Relaxed structures: Fd-3m MgIn2S4(100) on F-43m ZnSe(100)

1 cell of MgIn2S4(100) on 4 of ZnSe(100), with [01-1] along [01-1]; the film is strained by +4.9% and +4.9% in the plane and −6.6% along its normal. The learned potential PET-MAD placed the film on the substrate, for up to three pairs of terminations. DFT then relaxed up to 6 Å on each side of the interface, with the rest of the substrate held and the rest of the film rigid, and the same atoms of each slab alone.

The interface (14 In, 7 Mg, 28 S, 28 Se and 28 Zn atoms), relaxed in r2SCAN+rVV10:
105
Lattice="0 7.9828 0 -7.9828 0 0 0 0 51.2" pbc="T T F"
Se -0.01 1.993 6.633
Se -4.001 5.985 6.633
Zn -0.003 0.492 8.358
Zn -0.001 3.499 8.355
Zn -3.995 4.484 8.358
Zn -3.992 7.491 8.355
Se -5.989 0.002 9.676
Se -2.001 0.002 9.679
Se -5.992 3.994 9.679
Se -1.997 3.993 9.676
Zn -5.965 1.998 11.106
Zn -2.016 1.999 11.108
Zn -6.007 5.99 11.108
Zn -1.974 5.989 11.106
Se -3.991 1.996 12.512
Se 0 1.996 12.512
Se -3.991 5.987 12.512
Se 0 5.987 12.512
Zn -3.991 0 13.924
Zn 0 0 13.924
Zn -3.991 3.991 13.924
Zn 0 3.991 13.924
Se -5.987 0 15.335
Se -1.996 0 15.335
Se -5.987 3.991 15.335
Se -1.996 3.991 15.335
Zn -5.987 1.996 16.746
Zn -1.996 1.996 16.746
Zn -5.987 5.987 16.746
Zn -1.996 5.987 16.746
Se -3.991 1.996 18.157
Se 0 1.996 18.157
Se -3.991 5.987 18.157
Se 0 5.987 18.157
Zn -3.991 0 19.568
Zn 0 0 19.568
Zn -3.991 3.991 19.568
Zn 0 3.991 19.568
Se -6.002 3.998 20.982
Se -1.982 3.994 20.965
Se -6.001 7.971 20.973
Se -1.982 7.977 20.983
Zn -6.131 1.986 22.363
Zn -1.858 2.006 22.371
Zn -5.985 5.992 22.409
Zn -1.987 5.974 22.394
Se -3.998 2.003 23.54
Se -3.978 5.964 23.802
Se -0.002 5.977 23.805
Se -0.001 1.991 23.96
Zn -3.874 0.184 25.026
Zn -3.997 3.756 25.114
Zn -0.043 7.862 25.35
Zn -7.882 4.092 25.35
S -5.844 4.065 26.534
S -2.114 7.93 26.532
Se -5.846 7.974 26.527
Se -2.079 4.033 26.6
In -3.963 6.005 27.041
Mg -2.185 1.895 28.085
S -7.87 5.947 29.044
S -7.911 1.951 29.131
S -4.376 1.959 29.211
In -6.193 4.002 29.186
In -6.205 7.88 29.26
S -4.251 5.954 29.462
Mg -1.896 5.949 30.486
S -2.087 0.166 31.666
In -4.133 1.973 31.719
In -0.114 1.971 31.71
S -2.088 3.76 31.672
S -6.119 0.165 31.791
S -6.116 3.77 31.75
Mg -6.088 5.952 32.964
S -3.914 1.96 34.249
S -0.279 1.96 34.247
In -2.096 3.956 34.22
S -3.914 5.951 34.192
S -0.278 5.951 34.194
In -2.095 7.947 34.221
Mg -6.088 1.96 35.478
S -6.088 4.134 36.708
In -4.093 5.951 36.734
In -0.101 5.951 36.737
S -6.088 7.769 36.708
S -2.097 4.134 36.763
S -2.097 7.769 36.764
Mg -2.097 1.961 37.994
S -7.82 2.013 38.944
In -6.049 0.024 39.245
S -4.248 1.993 39.326
In -6.002 3.967 39.266
S -7.84 5.91 39.307
S -4.288 5.963 39.292
Mg -2.09 5.732 40.384
S -1.999 0.091 41.372
In -0.186 2.065 41.395
S -6.282 0.26 41.758
In -3.956 1.991 41.926
S -2.003 3.733 41.866
S -6.171 3.784 41.856
Mg -7.166 6.026 42.507
In -2.033 7.752 43.867
S -3.798 1.287 44.317
S -0.356 6.297 44.567

The strained slab of Fd-3m MgIn2S4(100) alone (14 In, 7 Mg and 28 S atoms), relaxed in r2SCAN+rVV10:
49
Lattice="0 7.9828 0 -7.9828 0 0 0 0 32" pbc="T T F"
S -2.442 7.687 6.894
S -5.43 4.263 7.153
In -3.912 6.024 7.572
Mg -2.174 0.941 8.907
In -6.121 4.095 9.543
S -7.919 1.888 9.612
S -7.86 6.045 9.622
S -4.378 1.785 9.708
S -4.219 6.052 10.08
In -6.185 7.876 10.051
Mg -1.89 5.961 11.077
S -6.12 3.798 12.146
S -2.062 0.201 12.172
In -4.149 1.994 12.225
In -0.115 2.041 12.204
S -2.109 3.763 12.181
S -6.141 0.22 12.512
Mg -6.088 5.952 13.485
In -2.096 3.956 14.741
S -3.914 5.951 14.713
S -0.278 5.951 14.715
In -2.095 7.947 14.742
S -3.914 1.96 14.77
S -0.279 1.96 14.768
Mg -6.088 1.96 15.999
S -6.088 4.134 17.229
S -6.088 7.769 17.229
S -2.097 4.134 17.284
In -4.093 5.951 17.255
In -0.101 5.951 17.258
S -2.097 7.769 17.285
Mg -2.097 1.961 18.515
S -7.82 2.013 19.465
In -6.049 0.024 19.765
S -4.248 1.993 19.847
In -6.002 3.967 19.787
S -7.84 5.91 19.828
S -4.288 5.963 19.813
Mg -2.09 5.732 20.905
S -1.999 0.091 21.893
In -0.186 2.065 21.916
S -6.282 0.26 22.279
In -3.956 1.991 22.447
S -2.003 3.733 22.387
S -6.171 3.784 22.377
Mg -7.166 6.026 23.028
In -2.033 7.752 24.388
S -3.798 1.287 24.838
S -0.356 6.297 25.088

The interface (14 In, 7 Mg, 28 S, 28 Se and 28 Zn atoms), relaxed in r2SCAN+rVV10:
105
Lattice="0 7.9828 0 -7.9828 0 0 0 0 51.2" pbc="T T F"
Zn -5.993 2.002 6.863
Zn -2.001 5.994 6.863
Se -3.754 1.996 6.982
Se -0.246 1.997 6.986
Se -7.745 5.988 6.982
Se -4.238 5.988 6.986
Zn -3.996 0.002 8.449
Zn -0.004 0 8.448
Zn -3.995 3.991 8.448
Zn -0.005 3.993 8.449
Se -5.991 0.011 9.878
Se -5.992 3.98 9.877
Se -2 4.002 9.878
Se -2.001 7.972 9.877
Zn -5.987 1.996 11.289
Zn -1.996 1.996 11.289
Zn -5.987 5.987 11.289
Zn -1.996 5.987 11.289
Se -3.991 1.996 12.7
Se 0 1.996 12.7
Se -3.991 5.987 12.7
Se 0 5.987 12.7
Zn -3.991 0 14.112
Zn 0 0 14.112
Zn -3.991 3.991 14.112
Zn 0 3.991 14.112
Se -5.987 0 15.523
Se -1.996 0 15.523
Se -5.987 3.991 15.523
Se -1.996 3.991 15.523
Zn -5.987 1.996 16.934
Zn -1.996 1.996 16.934
Zn -5.987 5.987 16.934
Zn -1.996 5.987 16.934
Se -3.991 1.996 18.345
Se 0 1.996 18.345
Se -3.991 5.987 18.345
Se 0 5.987 18.345
Zn -3.973 7.979 19.739
Zn -0.014 0.005 19.769
Zn -7.971 3.987 19.76
Zn -4.003 3.998 19.758
Se -5.962 7.982 21.141
Se -5.985 3.987 21.186
Se -1.996 4.016 21.155
Se -2.014 7.946 21.179
Zn -2.199 2.006 22.499
Zn -5.816 1.954 22.562
Zn -5.907 6.02 22.597
Zn -1.983 5.948 22.675
Se -0.076 1.994 23.813
Se -7.907 6.287 24.003
Se -3.991 2.161 24.133
Se -3.993 5.75 24.088
Zn -7.519 4.156 24.745
Zn -3.59 7.936 24.739
In -0.325 1.509 26.401
S -1.968 7.678 26.485
S -6.592 3.275 26.653
Mg -6.606 4.65 28.605
S -4.344 1.713 28.93
S -4.331 5.577 28.93
In -2.633 7.8 28.893
S -0.874 5.505 29
S -0.726 1.687 29.102
In -2.61 3.528 29.275
Mg -6.451 1.593 30.252
S -6.534 3.84 31.362
S -6.566 7.41 31.449
In -4.532 5.688 31.484
In -0.641 5.67 31.504
S -2.581 7.471 31.487
S -2.591 3.856 31.754
Mg -2.568 1.628 32.752
S -4.74 1.627 33.983
S -0.393 1.627 33.981
In -6.557 3.623 34.01
S -4.74 5.619 34.036
S -0.393 5.618 34.037
In -6.558 7.614 34.009
Mg -2.567 5.619 35.267
In -4.563 1.626 36.525
In -0.572 1.627 36.523
S -2.567 3.445 36.496
S -2.567 7.792 36.497
S -6.559 3.445 36.552
S -6.559 7.792 36.551
Mg -6.559 5.619 37.782
S -4.299 5.671 38.732
In -2.528 3.682 39.033
S -4.319 1.586 39.096
S -0.767 1.639 39.08
S -0.727 5.652 39.114
In -2.481 7.626 39.054
Mg -6.552 1.408 40.173
S -6.46 3.75 41.16
In -4.648 5.724 41.184
S -2.762 3.918 41.546
S -2.651 7.442 41.644
In -0.435 5.649 41.714
S -6.465 7.392 41.655
Mg -3.645 1.702 42.296
In -6.495 3.428 43.655
S -0.277 4.945 44.105
S -4.818 1.973 44.356
